Relaxed structures: amorphous SiO2/HfO2 with an oxide layer of 50% Ag and 50% C

Each slab has the added oxide between SiO2 below and HfO2 above. Learned potentials melted, quenched and relaxed it. DFT then relaxed only its middle, for up to 12 steps.

A slab (Ag4C4Hf24O106Si24), relaxed in r2SCAN:
162
Lattice="10.5 0 0 0 10.5 0 0 0 30" pbc="T T F"
O 2.317 4.683 5.442
O 4.77 3.497 5.635
O 10.159 4.002 5.604
O 4.715 6.122 5.713
O 7.372 3.883 5.994
Si 3.841 4.795 6.034
O 1.594 2.268 6.216
Si 1.159 3.825 6.231
O 6.919 7.622 6.246
O 6.469 1.469 6.468
Si 6.066 3.047 6.518
O 2.811 0.039 6.588
Si 8.874 3.632 6.556
O 8.157 9.908 6.589
Si 5.41 7.195 6.723
O 8.982 2.022 6.849
O 4.389 8.449 6.791
O 9.612 7.793 7.003
Si 7.846 0.887 7.145
Si 8.081 8.376 7.13
Si 2.26 1.358 7.365
Si 3.17 9.232 7.481
O 3.602 4.779 7.633
O 1.856 8.238 7.648
O 1.033 4.197 7.817
O 8.996 4.578 7.878
O 5.712 3.369 8.09
Si 0.318 7.854 8.124
O 3.384 2.216 8.177
O 5.585 6.609 8.238
O 1.217 0.791 8.467
Si 4.162 3.597 8.576
O 7.768 0.681 8.73
Si 10.361 4.846 8.731
O 7.567 8.204 8.689
O 0.245 6.421 8.897
O 3.718 9.927 8.858
O 10.392 9.069 9.1
Si 6.379 7.405 9.404
Si 0.706 10.342 9.679
O 8.289 2.707 9.929
O 5.739 0.534 10.001
Si 4.731 9.855 10.096
Si 7.175 1.404 10.15
O 4.032 3.797 10.158
O 5.392 8.383 10.223
O 10.271 4.3 10.256
O 7.017 6.39 10.462
O 1.869 9.584 10.598
O 10.453 0.735 10.754
Si 9.04 3.572 11.026
O 6.258 2.555 11.089
O 7.928 0.579 11.399
Si 4.974 3.406 11.423
O 3.853 10.024 11.504
C 2.558 9.898 11.694
Si 6.898 5.606 11.843
O 8.209 4.68 11.917
Si 9.403 0.935 11.963
O 5.492 4.858 11.981
O 9.491 2.572 12.264
O 4.106 2.681 12.593
O 2.069 10.006 12.796
O 7.005 6.653 13.123
O 2.65 5.507 13.232
O 9.642 0.183 13.343
C 1.594 6 13.283
O 0.554 6.5 13.315
Ag 7.935 9.504 13.685
Ag 7.609 2.899 13.781
C 6.063 7.249 13.863
O 6.18 8.448 14.116
Si 4.459 2.614 14.177
O 5.088 6.551 14.312
Ag 0.515 9.447 14.516
O 4.952 1.1 14.589
O 5.63 3.694 14.568
O 3.252 3.302 15.03
O 0.249 3.566 15.133
Hf 4.13 5.088 15.342
C 0.718 2.531 15.371
O 1.143 1.484 15.638
O 7.339 1.036 15.865
Si 5.701 0.749 15.975
O 2.454 6.126 15.988
O 1.063 8.459 16.427
O 5.674 9.764 16.59
Si 2.26 7.443 16.864
O 9.108 9.722 17.043
Si 8.29 0.616 17.12
O 5.077 1.747 17.1
O 4.928 5.288 17.099
O 3.665 8.178 17.138
O 9.349 1.796 17.428
Ag 0.048 5.364 18.206
Hf 5.208 8.698 18.174
Hf 0.092 9.008 18.197
O 1.645 7.184 18.426
O 7.251 0.542 18.481
O 1.522 0.158 18.576
O 6.662 7.17 18.573
O 1.169 3.389 18.692
Hf 0.121 1.717 18.944
Hf 5.374 5.531 18.943
Hf 5.426 1.733 18.992
O 6.279 3.619 18.974
O 9.539 7.722 19.231
O 4.528 10.25 19.331
O 4.365 7.39 19.625
O 9.797 10.334 19.619
O 8.857 5.201 19.721
O 3.633 5.029 19.759
O 3.722 2.112 19.942
Hf 7.956 7.067 20.143
Hf 2.7 0.183 20.194
O 9.112 2.195 20.216
Hf 2.554 6.962 20.246
Hf 2.339 3.629 20.26
Hf 7.8 3.707 20.323
Hf 8.048 0.225 20.366
O 1.833 8.861 20.693
O 7.11 8.936 20.693
O 1.366 1.748 20.786
O 6.62 1.748 20.791
O 1.368 5.38 20.842
O 6.575 5.464 20.802
O 2.655 0.122 22.42
O 7.907 0.115 22.428
O 2.654 3.623 22.425
O 7.904 3.62 22.428
O 2.649 7.13 22.422
O 7.901 7.119 22.427
O 0.13 0.122 22.615
O 5.381 0.121 22.621
O 0.128 3.623 22.616
O 5.381 3.622 22.622
O 0.125 7.124 22.616
O 5.376 7.122 22.619
Hf 1.246 1.873 22.906
Hf 6.496 1.871 22.914
Hf 1.242 5.375 22.907
Hf 6.493 5.373 22.913
Hf 1.245 8.873 22.904
Hf 6.494 8.871 22.912
Hf 3.909 0.12 24.006
Hf 9.164 0.119 24.008
Hf 3.909 3.621 24.009
Hf 9.161 3.62 24.009
Hf 3.906 7.123 24.007
Hf 9.159 7.121 24.009
O 2.617 1.874 24.377
O 5.057 1.871 24.434
O 7.87 1.873 24.383
O 10.31 1.87 24.429
O 2.614 5.377 24.378
O 5.054 5.372 24.435
O 7.867 5.373 24.382
O 10.307 5.372 24.431
O 2.616 8.878 24.378
O 5.057 8.869 24.434
O 7.867 8.87 24.385
O 10.309 8.872 24.431

A slab (Ag4C4Hf24O106Si24), relaxed in r2SCAN:
162
Lattice="10.5 0 0 0 10.5 0 0 0 30" pbc="T T F"
O 1.498 8.148 5.433
O 9.318 9.075 5.535
O 4.139 8.991 5.563
O 6.758 9.815 5.802
O 3.448 6.298 5.853
Si 2.994 7.885 6.036
Si 0.307 8.926 6.224
O 0.81 10.486 6.327
Si 5.265 9.789 6.489
Si 8.231 9.89 6.461
O 5.073 0.924 6.663
O 8.931 0.849 6.852
O 4.364 3.748 6.893
O 0.397 2.699 7.105
Si 3.603 5.219 7.114
Si 0.012 1.104 7.215
Si 4.455 2.186 7.5
O 2.082 4.79 7.544
O 2.825 8.132 7.644
O 10.45 8.149 7.642
O 2.952 1.601 7.699
O 5.263 8.869 7.866
O 8.076 9.159 7.894
Si 1.056 3.74 8.214
O 4.382 6.175 8.221
O 8.307 6.559 8.313
Si 4.171 7.804 8.502
Si 9.045 8.014 8.472
O 0.596 0.721 8.714
O 5.297 2.321 8.899
Si 2.056 1.378 9.032
O 6.665 4.502 9.014
O 10.365 4.466 9.02
O 1.778 2.925 9.448
Si 7.577 5.75 9.507
Si 5.797 3.477 9.931
O 9.23 8.263 10.041
O 2.933 0.561 10.077
O 3.968 8.098 10.056
O 6.544 6.72 10.303
Si 10.066 4.46 10.616
O 8.686 5.31 10.627
O 4.48 4.009 10.778
O 6.82 3.14 11.158
O 9.813 3.03 11.388
O 0.79 5.141 11.439
Si 9.102 8.418 11.631
Si 2.998 0.579 11.693
Si 3.82 8.279 11.653
Si 6.515 6.918 11.915
O 9.473 9.944 12.022
O 1.46 0.511 12.148
O 2.325 7.833 12.052
O 3.938 9.836 12.101
O 3.606 1.951 12.238
O 7.637 8.047 12.224
Si 4.049 3.489 12.283
O 5.035 7.437 12.338
O 10.211 7.469 12.295
O 6.568 0.617 12.597
Si 6.839 3.874 12.631
O 6.857 5.507 12.635
O 2.856 4.403 12.9
Si 0.172 -0.001 12.957
Si 9.674 2.851 13.018
Si 1.305 4.919 12.971
Si 1.088 7.758 13.103
O 5.361 3.547 13.258
O 8.143 3.287 13.404
O 10 1.353 13.593
C 6.617 0.255 13.695
O 0.293 3.853 13.659
O 1.309 6.306 13.842
O 0.753 9.215 13.83
O 3.34 8.042 14.688
O 6.687 10.39 14.798
Ag 3.9 5.87 14.938
O 8.721 6.888 15.321
C 4.028 8.813 15.381
O 3.836 10.085 15.466
C 8.811 5.798 15.722
O 9.289 10.168 15.979
Ag 3.838 3.428 16.082
O 8.915 4.701 16.074
O 5.045 8.387 16.133
C 8.97 0.737 16.275
O 8.649 1.825 16.548
O 5.301 5.246 16.475
Ag 1.605 0.109 16.663
O 5.528 1.817 16.849
O 2.139 2.194 16.83
Hf 5.102 10.43 17.229
Hf 5.355 6.792 17.598
O 6.756 9.693 17.971
O 3.379 6.401 18.148
Ag 9.008 8.03 18.065
O 7.229 6.679 18.169
O 0.649 9.303 18.215
O 0.41 6.63 18.323
O 3.619 9.257 18.26
O 0.119 3.978 18.42
O 7.224 4.04 18.383
O 3.68 3.573 18.621
Hf 1.707 2.669 18.669
Hf 5.617 2.798 18.65
Hf 1.964 7.696 18.747
Hf 8.892 2.928 18.754
O 10.276 1.456 18.9
O 4.947 0.914 19.146
O 7.397 1.64 19.378
O 5.328 6.301 19.715
O 2.115 1.041 19.829
Hf 7.234 5.507 19.9
Hf 7.095 10.237 19.883
Hf 0.315 10.321 19.881
Hf 3.636 5.161 19.955
Hf 0.167 5.424 19.957
Hf 3.646 10.212 20.054
O 8.953 6.415 20.249
O 1.994 6.435 20.324
O 8.934 9.547 20.315
O 1.867 3.903 20.422
O 1.938 9.038 20.45
O 5.456 3.854 20.458
O 8.941 3.868 20.453
O 5.44 9.236 20.519
O 0.188 5.101 22.106
O 3.687 5.097 22.109
O 7.169 5.1 22.111
O 3.671 10.344 22.106
O 7.191 10.346 22.111
O 0.186 10.352 22.111
O 0.181 2.578 22.309
O 3.68 2.568 22.292
O 7.176 2.574 22.298
O 0.186 7.824 22.298
O 3.684 7.82 22.3
O 7.188 7.824 22.308
Hf 1.934 3.691 22.59
Hf 5.426 3.693 22.594
Hf 8.928 3.689 22.591
Hf 1.935 8.941 22.592
Hf 5.434 8.935 22.59
Hf 8.938 8.943 22.597
Hf 0.182 1.105 23.695
Hf 3.678 1.104 23.687
Hf 7.179 1.107 23.689
Hf 0.186 6.357 23.689
Hf 3.683 6.353 23.693
Hf 7.182 6.353 23.695
O 1.935 2.256 24.118
O 5.426 2.254 24.118
O 8.924 2.254 24.117
O 1.935 5.064 24.061
O 5.428 5.061 24.072
O 8.931 5.064 24.057
O 1.933 7.506 24.119
O 5.433 7.503 24.12
O 8.938 7.503 24.121
O 1.93 10.313 24.067
O 5.428 10.313 24.053
O 8.936 10.315 24.069

A slab (Ag4C4Hf24O106Si24), relaxed in r2SCAN:
162
Lattice="10.5 0 0 0 10.5 0 0 0 30" pbc="T T F"
O 9.98 6.447 5.424
O 8.835 9.25 5.445
O 1.002 4.284 5.77
O 8.344 1.584 5.852
Si 9.176 7.733 6.063
O 4.013 0.08 6.226
O 3.7 4.014 6.188
O 8.813 4.104 6.166
O 5.351 8.254 6.219
O 2.123 1.965 6.291
Si 10.143 5.045 6.265
O 7.734 7.048 6.255
Si 8.335 0.041 6.374
O 6.27 3.27 6.436
Si 2.203 3.553 6.596
O 1.362 9.98 6.65
Si 7.845 2.907 6.687
O 6.756 10.362 6.713
O 5.545 5.747 6.806
Si 5.262 9.753 6.842
Si 2.582 0.539 6.878
Si 6.294 7.138 6.936
Si 5.084 4.227 7.004
O 10.095 8.07 7.359
O 9.394 0.018 7.629
Si 0.196 9.522 7.715
O 10.331 5.324 7.867
O 1.98 3.914 8.184
O 7.871 2.614 8.302
O 4.989 9.603 8.429
O 2.798 0.661 8.478
O 6.611 7.559 8.483
O 4.756 4.007 8.574
Si 0.583 4.335 8.914
O 10.26 2.956 9.086
O 0.914 9.46 9.164
Si 5.834 8.626 9.405
Si 8.775 2.663 9.649
Si 2.062 10.462 9.731
Si 4.329 4.153 10.105
O 4.793 7.816 10.329
O 0.703 5.038 10.355
O 6.729 9.549 10.393
O 1.285 1.075 10.563
O 8.807 1.321 10.581
O 3.389 5.403 10.585
O 3.655 2.782 10.685
O 8.317 3.847 10.665
O 3.107 9.761 10.743
O 5.678 4.355 10.966
Si 3.986 8.63 11.474
O 5.371 1.049 11.602
Si 6.293 10.239 11.805
Si 0.637 4.666 11.939
Si 4.147 2.022 12.048
Si 1.259 1.547 12.087
O 0.855 3.085 12.127
Si 3.204 5.991 12.11
Si 8.864 1.131 12.207
O 3.026 7.596 12.209
Si 8.4 4.049 12.294
O 9.682 5.001 12.548
O 5.166 9.218 12.48
O 7.677 0.076 12.585
Si 5.571 4.44 12.591
O 10.416 0.744 12.713
O 2.781 1.347 12.675
O 1.833 5.406 12.715
O 8.557 2.549 12.92
O 7.097 4.668 13.008
O 4.554 5.656 12.963
O 4.829 3.073 13.078
Ag 5.559 7.784 14.529
Ag 0.602 1.095 14.884
O 7.468 6.66 14.971
O 8.443 8.69 15.012
O 0.663 4.109 15.223
O 2.971 4.031 15.348
C 1.815 4.059 15.31
C 8.295 7.442 15.498
O 6.551 3.149 15.562
C 7.576 2.773 15.952
O 8.627 2.347 16.271
O 2.417 6.811 16.449
O 4.699 6.862 16.419
Ag 10.214 9.511 16.409
Ag 7.416 9.896 16.439
O 1.725 1.425 16.456
O 9.04 7.083 16.485
C 3.56 6.447 16.832
O 3.615 5.691 17.922
O 10.37 0.422 18.246
O 7.027 0.495 18.221
O 3.721 0.435 18.317
O 7.101 5.765 18.333
O 7.054 8.262 18.317
Hf 1.853 1.624 18.367
O 0.052 2.925 18.437
O 3.617 2.935 18.37
O 7.045 2.956 18.441
O 0.101 5.754 18.363
O 0.139 8.264 18.365
Hf 8.854 6.869 18.612
O 3.589 8.114 18.571
Hf 1.745 6.996 18.673
Hf 5.428 6.975 18.653
Hf 5.298 1.663 18.784
Hf 8.834 1.727 18.754
O 1.791 0.203 19.916
Hf 3.542 4.223 19.908
Hf 0.13 4.324 19.866
Hf 7.071 4.375 19.872
Hf 0.05 9.621 19.89
Hf 3.565 9.611 19.883
Hf 7.084 9.568 19.904
O 1.954 5.497 20.011
O 5.228 5.459 19.989
O 8.839 5.438 20.097
O 5.378 0.227 20.207
O 8.764 0.263 20.17
O 1.85 2.964 20.327
O 5.437 8.177 20.341
O 8.817 8.19 20.277
O 5.3 2.94 20.376
O 8.82 2.955 20.357
O 1.757 8.21 20.36
O 0.074 4.096 22.007
O 3.573 4.095 22.011
O 7.077 4.099 22.013
O 0.079 9.345 22.02
O 3.588 9.348 22.018
O 7.083 9.35 22.023
O 0.079 1.571 22.202
O 3.579 1.572 22.208
O 7.079 1.576 22.214
O 0.079 6.824 22.206
O 3.579 6.825 22.205
O 7.079 6.826 22.213
Hf 1.828 2.69 22.492
Hf 5.328 2.69 22.499
Hf 8.83 2.691 22.495
Hf 1.83 7.941 22.5
Hf 5.331 7.942 22.505
Hf 8.831 7.944 22.506
Hf 0.081 0.108 23.598
Hf 3.58 0.107 23.6
Hf 7.081 0.108 23.604
Hf 0.077 5.354 23.59
Hf 3.575 5.355 23.592
Hf 7.077 5.356 23.597
O 1.827 1.258 24.023
O 5.327 1.258 24.028
O 8.834 1.259 24.025
O 1.826 4.065 23.961
O 5.326 4.065 23.966
O 8.828 4.066 23.964
O 1.828 6.504 24.021
O 5.325 6.504 24.028
O 8.83 6.505 24.025
O 1.833 9.316 23.969
O 5.331 9.318 23.974
O 8.831 9.317 23.977

A slab (Ag4C4Hf24O106Si24), relaxed in r2SCAN:
162
Lattice="10.5 0 0 0 10.5 0 0 0 30" pbc="T T F"
O 6.786 10.088 5.492
O 1.712 0.873 5.62
O 9.535 0.22 5.697
O 4.285 0.281 5.685
O 4.627 8.132 5.751
O 3.583 2.873 6.043
O 4.343 5.45 5.998
O 7.779 2.079 6.051
O 2.183 6.984 6.066
Si 5.308 9.598 6.102
Si 8.001 0.454 6.229
Si 3.167 1.306 6.252
Si 0.483 0.132 6.431
O 9.868 6.897 6.376
Si 3.774 6.914 6.463
O 8.024 4.979 6.643
O 0.832 9.074 6.705
Si 4.42 4.039 6.826
Si 0.841 7.464 6.854
Si 7.532 3.424 6.975
O 5.934 3.531 7.033
Si 8.569 6.41 7.265
O 7.524 7.674 7.507
O 5.565 9.463 7.699
O 7.997 10.326 7.759
O 0.487 0.898 7.878
O 3.092 1.121 7.858
O 3.866 6.94 8.107
O 8.294 2.97 8.326
O 3.903 4.361 8.341
Si 7.041 9.083 8.261
O 1.005 6.893 8.378
Si 1.804 0.98 8.823
O 9.058 6.115 8.776
Si 3.947 5.738 9.214
Si 0.037 5.946 9.367
O 10.463 4.276 9.516
Si 9.209 3.188 9.673
O 1.97 10.126 9.687
O 1.906 2.25 9.807
O 6.971 9.019 9.869
O 5.298 5.944 10.112
O 9.768 1.722 10.173
O 2.725 5.691 10.287
O 4.413 9.464 10.421
O 0.078 6.645 10.812
O 8.231 3.595 10.928
Si 2.982 9.967 10.94
Si 5.868 9.191 11.042
Si 2.293 2.236 11.383
O 3.215 0.923 11.636
Si 10.1 1.233 11.701
Si 5.546 6.293 11.703
O 3.11 3.551 11.761
Si 2.878 5.146 11.835
O 10.398 10.145 11.847
O 5.766 7.877 11.931
O 2.279 8.969 11.986
O 6.322 10.425 12.008
O 6.325 2.129 12.069
O 0.9 2.077 12.204
Si 7.809 2.835 12.303
O 6.864 5.618 12.26
Si 0.172 6.327 12.387
O 4.193 5.824 12.478
O 8.823 1.608 12.608
O 1.522 5.471 12.631
C 6.006 1.002 12.709
Si 0.889 9.274 12.806
O 9.401 5.578 12.957
O 0.361 7.742 13.188
Si 7.873 5.38 13.538
O 7.745 3.733 13.628
O 5.522 0.971 13.819
O 1.127 9.83 14.261
O 2.492 3.503 14.418
O 7.542 6.164 14.841
C 1.567 3.833 15.037
O 8.442 10.041 15.231
Hf 1.521 8.126 15.419
Ag 5.207 2.737 15.46
O 0.624 4.141 15.642
O 2.753 6.603 15.58
C 9.042 0.206 15.967
Ag 9.034 6.984 16.022
O 3.106 9.079 16.132
O 9.631 0.886 16.703
O 2.837 1.812 16.782
O 0.251 7.887 16.812
O 3.805 3.817 16.915
Hf 4.048 7.155 17.009
Hf 3.946 0.047 17.207
C 3.089 2.935 17.412
O 5.559 5.948 17.379
O 5.468 1.337 17.552
O 5.154 8.868 17.679
Ag 0.532 6.455 18.523
O 2.531 3.086 18.597
O 2.893 7.022 18.574
O 2.742 10.386 18.688
Ag 0.848 1.126 18.789
O 7.603 3.562 18.922
O 7.671 7.089 18.98
Hf 6.388 5.346 19.059
O 7.231 -0.001 19.222
Hf 6.226 1.957 19.309
Hf 6.253 8.619 19.407
O 5.121 3.845 19.646
O 5.297 6.742 20.035
O 9.74 1.765 20.102
O 9.932 5.32 20.134
O 9.804 8.853 20.216
O 4.6 1.513 20.367
Hf 3.363 3.383 20.503
Hf 8.848 3.6 20.53
Hf 3.395 7.169 20.52
O 4.634 9.084 20.452
Hf 3.206 0.003 20.618
Hf 8.763 0.023 20.564
Hf 8.917 7.081 20.569
O 2.622 5.262 20.946
O 7.509 5.255 21.021
O 2.169 1.799 21.082
O 7.417 1.885 21.06
O 2.181 8.74 21.08
O 7.445 8.71 21.107
O 3.429 0.029 22.691
O 8.679 0.026 22.689
O 3.429 3.532 22.692
O 8.68 3.528 22.688
O 3.43 7.03 22.691
O 8.679 7.027 22.689
O 0.901 0.029 22.887
O 6.15 0.027 22.884
O 0.901 3.528 22.887
O 6.152 3.527 22.886
O 0.902 7.029 22.886
O 6.15 7.027 22.884
Hf 2.014 1.779 23.175
Hf 7.264 1.777 23.171
Hf 2.014 5.28 23.175
Hf 7.265 5.277 23.171
Hf 2.015 8.78 23.174
Hf 7.264 8.778 23.172
Hf 4.678 0.027 24.276
Hf 9.928 0.026 24.276
Hf 4.679 3.527 24.276
Hf 9.927 3.527 24.275
Hf 4.678 7.027 24.275
Hf 9.927 7.027 24.274
O 3.38 1.781 24.649
O 8.63 1.78 24.646
O 8.63 5.279 24.648
O 8.63 8.778 24.647
O 0.572 1.777 24.699
O 5.822 1.777 24.698
O 0.571 5.278 24.697
O 3.38 5.284 24.651
O 5.822 5.276 24.697
O 0.572 8.778 24.699
O 3.381 8.78 24.65
O 5.823 8.777 24.695

A slab (Ag4C4Hf24O106Si24), relaxed in r2SCAN:
162
Lattice="10.5 0 0 0 10.5 0 0 0 29" pbc="T T F"
O 10.209 9.089 5.12
O 7.659 10.104 5.11
O 9.969 1.146 5.207
O 5.818 1.536 5.225
O 5.078 9.391 5.185
O 4.571 6.675 5.301
O 2.568 8.235 5.32
O 1.618 2.688 5.47
Si 9.177 10.267 5.64
Si 6.171 0 5.686
O 4.926 4.071 5.672
O 2.42 5.132 5.711
Si 4.148 8.184 5.774
Si 1.2 8.951 5.834
O 1.77 10.483 5.846
O 7.561 3.459 5.859
Si 0.911 1.338 5.976
Si 6.017 2.934 6.064
Si 4.015 5.354 6.089
Si 1.333 4.062 6.305
O 10.188 4.301 6.312
Si 8.727 3.839 6.949
O 0.701 8.116 7.138
O 6.209 0.022 7.316
O 9.097 10.41 7.28
O 4.386 8.223 7.397
O 0.667 1.459 7.576
O 5.759 2.565 7.635
O 4.184 5.686 7.698
O 1.819 3.884 7.826
O 8.077 5.046 7.81
O 8.884 2.545 7.922
Si 9.695 1.157 8.166
Si 5.887 1.155 8.426
Si 4.749 7.035 8.457
O 1.706 6.354 8.721
O 6.361 6.863 8.667
Si 0.97 7.788 8.673
Si 1.615 4.8 9.144
Si 7.224 5.538 9.13
O 2.075 8.903 9.14
O 4.522 0.77 9.209
O 7.027 1.261 9.569
O 9.846 0.708 9.712
O 10.248 7.899 9.7
O 6.121 4.569 9.864
O 0.193 4.726 9.91
O 4.092 7.393 9.907
O 2.772 4.308 10.139
O 8.35 5.739 10.28
Si 2.957 8.439 10.418
Si 4.187 0.646 10.788
Si 9.683 5.311 11.063
Si 6.959 1.421 11.192
O 3.127 1.804 11.153
O 3.589 9.707 11.157
Si 9.769 0.481 11.318
Si 0.213 8.008 11.276
Si 3.057 3.397 11.428
O 1.839 7.81 11.431
Si 6.038 4.288 11.499
O 5.548 0.765 11.666
O 6.954 2.943 11.681
O 8.225 0.629 11.793
O 10.266 9.484 11.771
O 10.112 6.654 11.927
O 4.49 3.889 11.989
O 0.166 1.608 12.052
O 9.69 4.101 12.136
O 6.553 5.49 12.363
O 1.844 3.619 12.502
Si 0.288 3.071 12.763
Ag 5.625 6.472 13.818
O 0.095 2.992 14.336
Ag 3.31 4.841 14.389
O 4.144 10.399 14.364
C 4.913 0.74 14.599
O 5.676 1.573 14.823
O 1.073 7.701 14.935
C 0.19 7.001 15.224
Ag 1.885 10.274 15.303
O 4.969 7.622 15.388
O 9.805 6.308 15.498
O 10.158 0.404 15.617
O 1.768 4.716 16.142
Hf 0.706 3.053 16.213
O 2.207 1.788 16.326
O 9.07 9.052 16.327
O 4.137 5.809 16.414
C 4.542 7.024 16.404
C 9.6 10.21 16.471
O 9.573 3.069 17.539
Ag 8.075 5.141 17.509
O 4.487 7.677 17.542
O 9.464 0.203 17.737
O 3.998 3.389 17.949
O 6.934 0.044 18.034
O 6.779 3.253 17.981
Hf 2.763 5.03 17.976
O 7.074 7.133 17.96
O 1.585 10.261 18.038
O 4.101 10.468 18.025
O 1.844 7.02 18.088
O 1.511 3.366 18.238
Hf 8.016 8.802 18.227
Hf 2.932 1.659 18.286
Hf 8.064 1.803 18.363
Hf 2.967 8.785 18.495
O 9.724 5.349 19.271
O 4.375 5.471 19.255
O 9.717 8.551 19.265
Hf 5.478 3.584 19.446
Hf 5.729 6.926 19.525
Hf 5.5 0.029 19.564
Hf 0.082 3.561 19.57
Hf 0.454 6.882 19.587
Hf 0.31 10.482 19.55
O 9.582 1.722 19.769
O 4.429 1.76 19.777
O 4.421 8.676 19.855
O 1.674 1.53 19.979
O 6.927 1.696 20.045
O 1.672 5.175 19.989
O 6.967 8.785 20
O 6.766 5.223 20.064
O 1.636 8.742 20.079
O 0.483 3.458 21.665
O 5.734 3.46 21.669
O 0.489 6.961 21.667
O 5.737 6.958 21.668
O 0.486 10.463 21.668
O 5.737 10.461 21.669
O 3.012 3.46 21.867
O 8.263 3.459 21.864
O 3.016 6.958 21.866
O 8.265 6.959 21.862
O 3.015 10.46 21.865
O 8.264 10.46 21.872
Hf 1.901 1.708 22.15
Hf 7.152 1.709 22.154
Hf 1.902 5.209 22.152
Hf 7.151 5.209 22.151
Hf 1.903 8.709 22.151
Hf 7.153 8.709 22.153
Hf 4.487 3.459 23.256
Hf 9.738 3.458 23.252
Hf 4.489 6.957 23.255
Hf 9.738 6.958 23.253
Hf 4.489 10.459 23.254
Hf 9.741 10.458 23.256
O 0.537 1.71 23.625
O 5.785 1.711 23.627
O 0.534 5.209 23.622
O 5.784 5.208 23.625
O 0.536 8.71 23.624
O 5.786 8.707 23.625
O 3.344 1.709 23.678
O 8.595 1.711 23.68
O 3.342 5.21 23.68
O 8.593 5.209 23.675
O 3.345 8.71 23.677
O 8.594 8.706 23.679

A slab (Ag4C4Hf24O106Si24), relaxed in r2SCAN:
162
Lattice="10.5 0 0 0 10.5 0 0 0 30" pbc="T T F"
O 7.376 3.233 5.247
O 6.539 0.26 5.656
Si 7.037 1.801 6.033
O 9.09 5.178 6.148
O 6.461 5.6 6.202
Si 7.638 4.477 6.288
O 8.537 1.467 6.561
O 10.352 9.984 6.617
O 4.227 7.091 6.661
O 6.605 8.215 6.72
O 0.634 2.072 6.841
O 5.668 2.308 6.772
O 10.481 7.232 6.876
Si 6.073 9.755 6.872
Si 5.798 6.813 7.031
O 4.453 9.65 7.009
Si 9.944 0.983 7.147
O 2.06 8.692 7.143
O 3.15 3.108 7.238
O 0.946 4.693 7.249
Si 10.15 5.696 7.273
Si 0.469 8.68 7.393
Si 3.575 8.362 7.479
Si 1.544 3.213 7.579
O 7.687 3.846 7.787
Si 4.573 2.698 7.898
O 6.627 10.364 8.288
O 5.784 6.479 8.638
O 9.738 0.863 8.748
O 5.279 3.87 8.813
O 9.519 5.755 8.766
O 4.537 1.378 8.854
O 0.088 8.867 8.975
O 3.736 7.984 9.068
O 1.504 2.949 9.166
Si 6.876 3.673 9.171
Si 5.978 0.838 9.42
O 7.01 2.09 9.479
Si 10.456 10.281 9.737
O 1.485 0.314 9.844
Si 4.689 6.884 9.774
O 3.739 5.621 10.152
Si 10.175 5.45 10.268
Si 1.585 1.848 10.352
O 9.628 3.926 10.53
O 7.126 4.478 10.562
O 1.213 5.638 10.772
O 5.884 0.225 10.895
O 3.051 1.988 10.96
O 5.264 7.507 11.155
O 9.71 10.277 11.202
O 0.369 2 11.426
Si 2.74 5.52 11.418
O 9.107 6.07 11.402
Si 8.447 4.525 11.503
O 7.93 1.579 11.824
Si 9.538 1.227 12.002
Si 6.381 1.169 12.139
O 5.382 2.492 12.168
Si 3.762 2.671 12.203
O 3.119 4.163 12.26
O 3.096 6.753 12.425
Si 4.644 7.308 12.674
O 8.481 4.005 13.007
O 6.214 0.248 13.442
O 3.287 1.621 13.381
O 5.584 6.257 13.42
Ag 7.708 6.805 13.487
O 4.556 8.71 13.501
O 9.624 1.573 13.581
O 0.987 9.181 13.561
C 0.028 8.612 13.85
Si 8.74 2.85 14.202
O 9.562 8.034 14.156
Si 5.27 9.854 14.408
C 3.571 1.525 14.665
O 7.322 2.485 14.857
O 4.08 0.363 15.037
Ag 6.013 5.283 15.22
O 3.329 2.424 15.444
O 9.533 3.44 15.477
O 6.063 9.33 15.69
O 3.249 6.212 16.514
C 3.091 7.372 16.525
O 2.934 8.518 16.532
Hf 8.089 2.918 16.811
O 6.685 4.373 16.926
Ag 4.862 2.685 17.01
O 7.972 0.929 17.112
Hf 6.634 9.983 17.54
Ag 9.914 0.056 18.059
O 0.138 3.562 18.11
O 2.345 3.722 18.245
O 5.44 0.85 18.282
C 1.293 3.008 18.257
O 8.548 5.847 18.319
O 1.387 1.734 18.423
O 8.039 9.092 18.66
O 7.96 3.288 18.837
O 4.904 3.97 18.84
O 5.047 6.357 18.857
O 5.151 8.986 18.941
Hf 6.757 5.139 18.976
O 1.422 6.298 18.963
O 1.319 9.545 19.056
Hf 3.271 5.386 19.222
Hf 10.122 5.324 19.268
Hf 4.97 0.152 20.118
Hf 1.42 0.63 20.256
O 3.459 1.54 20.297
O 10.047 1.474 20.396
O 7.04 6.827 20.352
O 10.016 7.035 20.404
Hf 5.197 7.666 20.44
Hf 1.391 8.008 20.385
O 3.233 7.035 20.523
Hf 8.451 8.331 20.451
Hf 8.415 2.522 20.604
Hf 4.854 3.039 20.556
O 6.378 1.565 20.655
O 6.589 4.218 20.899
O 9.728 4.209 20.852
O 3.296 4.363 20.918
O 6.492 9.361 21.009
O 10.234 9.458 21.011
O 2.998 9.651 20.971
O 1.35 2.997 22.601
O 4.844 2.998 22.6
O 8.347 3.003 22.595
O 1.344 8.249 22.598
O 4.853 8.25 22.596
O 8.343 8.251 22.598
O 1.346 0.274 22.798
O 4.849 0.274 22.791
O 8.347 0.279 22.782
O 1.349 5.523 22.793
O 4.847 5.525 22.789
O 8.346 5.526 22.791
Hf 3.097 4.409 23.085
Hf 6.596 4.41 23.08
Hf 10.096 4.412 23.081
Hf 3.096 9.661 23.081
Hf 6.599 9.658 23.08
Hf 10.094 9.661 23.081
Hf 1.347 1.747 24.185
Hf 4.849 1.743 24.182
Hf 8.347 1.745 24.177
Hf 1.347 6.995 24.181
Hf 4.848 6.995 24.18
Hf 8.346 6.995 24.182
O 3.097 8.288 24.55
O 3.098 0.596 24.608
O 6.601 0.594 24.605
O 10.092 0.597 24.608
O 3.096 3.037 24.559
O 6.595 3.036 24.551
O 10.095 3.038 24.552
O 3.098 5.847 24.609
O 6.595 5.844 24.608
O 10.097 5.847 24.607
O 6.596 8.287 24.556
O 10.092 8.288 24.553
